Relaxed structures from a DFT study of these cases, among others:
- the reaction In* + F* + HI(g) → InI* + HF(g) at a top In atom (originally bonded to 6 F) on InF3(01-12)
- the reaction InI* + 2 F* → In vacancy + InF2I(g) at a top In atom (originally bonded to 6 F) on InF3(01-12)
- the reaction In* + 3 F* → In vacancy + InF3(g) at a top In atom (originally bonded to 6 F) on InF3(01-12)
- the reaction In* + 3 F* + HI(g) → In vacancy + InF2I(g) + HF(g) at a top In atom (originally bonded to 6 F) on InF3(01-12)
- the vacancy left by removing a top In atom (originally bonded to 6 F) and 3 F on InF3(01-12)
- the etch reaction InF3(s) + HI(g) → InF2I(g) + HF(g) of bulk InF3 (R-3c)
- gaseous InF2I
- the reaction In* + F* + SiI4(g) → InI* + SiFI3(g) at a top In atom (originally bonded to 6 F) on InF3(01-12)

They can include metastable forms and reference structures, such as a clean host or a free molecule. Learned potentials proposed many of the starting structures, and made any amorphous part.

A slab (F71IIn24), relaxed in r2SCAN+rVV10 with the first 24 atoms held:
96
Lattice="11.4597 0 0 5.7299 10.2496 0 0 0 30" pbc="T T F"
F 4.925 1.24 6.003
F 10.655 1.24 6.003
F 7.801 6.435 6
F 13.531 6.436 6
F 10.554 8.828 6.565
F 16.284 8.828 6.565
F 7.689 9.105 6.56
F 13.419 9.105 6.56
F 5.389 3.709 6.727
F 11.118 3.709 6.727
F 2.524 3.971 6.723
F 8.254 3.971 6.723
In 0.406 0.037 7.272
In 6.136 0.037 7.272
F 1.966 1.437 7.312
F 7.696 1.437 7.312
In 3.796 2.465 7.317
In 9.526 2.465 7.317
In 6.662 5.218 7.319
In 12.392 5.218 7.319
F 4.825 6.239 7.313
F 10.555 6.239 7.314
In 9 7.645 7.278
In 14.73 7.645 7.277
F 4.722 0.991 8.481
F 10.467 1.001 8.485
F 7.562 6.714 8.465
F 13.284 6.722 8.461
F 9.623 8.368 9.132
F 15.355 8.373 9.125
F 6.768 9.591 9.136
F 12.491 9.577 9.123
F 3.718 3.347 9.192
F 9.448 3.336 9.201
F 6.612 4.303 9.184
F 12.35 4.302 9.187
F 5.839 6.777 10.519
F 11.576 6.762 10.524
F 2.996 0.876 10.605
F 8.742 0.866 10.616
F 8.785 5.925 10.634
F 14.519 5.909 10.608
F 5.965 1.766 10.682
F 11.682 1.755 10.746
In 4.097 2.561 11.089
In 9.817 2.564 11.112
In 6.933 5.111 11.087
In 12.676 5.099 11.096
In 9.805 7.654 11.098
In 15.513 7.652 11.091
In 6.944 10.23 11.125
In 12.666 10.237 11.097
F 13.65 8.46 11.481
F 5.091 4.301 11.578
F 10.823 4.307 11.578
F 7.97 8.489 11.56
F 16.602 9.341 11.583
F 10.859 9.367 11.594
F 2.322 3.447 11.679
F 8.043 3.461 11.665
F 4.29 1.792 13.022
F 7.212 5.905 12.995
F 12.995 5.887 13.008
F 4.397 6.861 12.996
F 10.185 6.925 13.02
F 1.381 0.602 13.121
F 7.119 0.656 13.064
F 9.945 1.86 13.085
F 6.362 3.455 13.714
F 12.044 3.456 13.73
F 14.891 9.221 13.709
F 9.155 9.23 13.959
F 3.43 4.053 14.732
F 12.038 8.668 14.79
In 4.883 2.543 14.864
In 10.571 2.594 14.931
F 9.058 4.025 14.92
In 13 4.934 14.857
In 7.186 4.993 14.861
In 10.175 7.694 14.947
In 15.775 7.723 14.883
F 6.137 8.745 14.869
In 13.475 10.177 14.907
In 7.645 10.197 15.021
F 8.44 6.539 15.381
F 3.186 1.552 15.535
F 11.376 6.117 15.47
F 5.594 6.218 15.49
F 14.2 6.484 15.513
F 6.097 1.013 15.601
F 8.967 1.443 15.629
F 11.758 1.066 15.679
F 6.074 3.734 16.169
F 11.885 3.71 16.196
F 14.681 8.985 16.193
I 9.08 9.021 17.234

A slab (F71IIn24), relaxed in r2SCAN+rVV10 with the first 24 atoms held:
96
Lattice="11.4597 0 0 5.7299 10.2496 0 0 0 30" pbc="T T F"
F 4.925 1.24 6.003
F 10.655 1.24 6.003
F 7.801 6.435 6
F 13.531 6.436 6
F 10.554 8.828 6.565
F 16.284 8.828 6.565
F 7.689 9.105 6.56
F 13.419 9.105 6.56
F 5.389 3.709 6.727
F 11.118 3.709 6.727
F 2.524 3.971 6.723
F 8.254 3.971 6.723
In 0.406 0.037 7.272
In 6.136 0.037 7.272
F 1.966 1.437 7.312
F 7.696 1.437 7.312
In 3.796 2.465 7.317
In 9.526 2.465 7.317
In 6.662 5.218 7.319
In 12.392 5.218 7.319
F 4.825 6.239 7.313
F 10.555 6.239 7.314
In 9 7.645 7.278
In 14.73 7.645 7.277
F 4.719 0.985 8.481
F 10.457 0.993 8.481
F 7.557 6.722 8.463
F 13.291 6.715 8.463
F 9.633 8.374 9.119
F 15.356 8.379 9.121
F 6.77 9.618 9.144
F 12.506 9.572 9.113
F 3.711 3.334 9.2
F 9.453 3.314 9.218
F 6.619 4.303 9.185
F 12.347 4.29 9.181
F 11.564 6.74 10.496
F 5.832 6.756 10.509
F 8.754 0.855 10.647
F 8.792 5.893 10.606
F 14.518 5.9 10.604
F 3.009 0.859 10.651
F 5.959 1.756 10.679
F 11.68 1.745 10.761
In 4.097 2.561 11.101
In 9.82 2.559 11.142
In 6.94 5.106 11.094
In 12.674 5.094 11.084
In 9.791 7.637 11.073
In 15.515 7.646 11.077
In 12.667 10.229 11.085
In 6.944 10.227 11.152
F 7.929 8.441 11.477
F 13.65 8.448 11.476
F 5.096 4.3 11.579
F 10.844 4.285 11.617
F 10.874 9.329 11.569
F 16.603 9.331 11.59
F 2.319 3.446 11.687
F 8.041 3.452 11.684
F 7.09 0.66 13.047
F 4.295 1.832 13.046
F 7.243 5.918 13
F 12.973 5.873 13.002
F 4.385 6.847 12.979
F 10.169 6.83 12.963
F 9.978 1.877 13.131
F 1.381 0.623 13.158
F 6.352 3.502 13.732
F 9.166 9.172 13.697
F 14.894 9.249 13.688
F 12.074 3.405 13.819
F 6.239 8.66 14.609
In 10.131 7.703 14.84
In 4.36 7.758 14.841
F 11.971 8.707 14.762
In 4.908 2.559 14.898
F 3.38 3.998 14.869
F 9.096 4.088 14.902
In 7.204 5.027 14.878
In 12.985 4.978 14.871
In 13.445 10.17 14.882
In 10.55 2.607 15.005
In 7.799 10.073 14.965
F 14.224 6.526 15.447
F 8.452 6.569 15.443
F 5.603 6.245 15.508
F 11.379 6.218 15.465
F 6.105 1.02 15.623
F 3.327 1.4 15.562
F 8.817 1.528 15.568
F 6.113 3.761 16.19
F 11.843 3.858 16.239
F 9.137 8.951 16.205
F 14.69 9.001 16.156
I 11.72 0.765 16.852
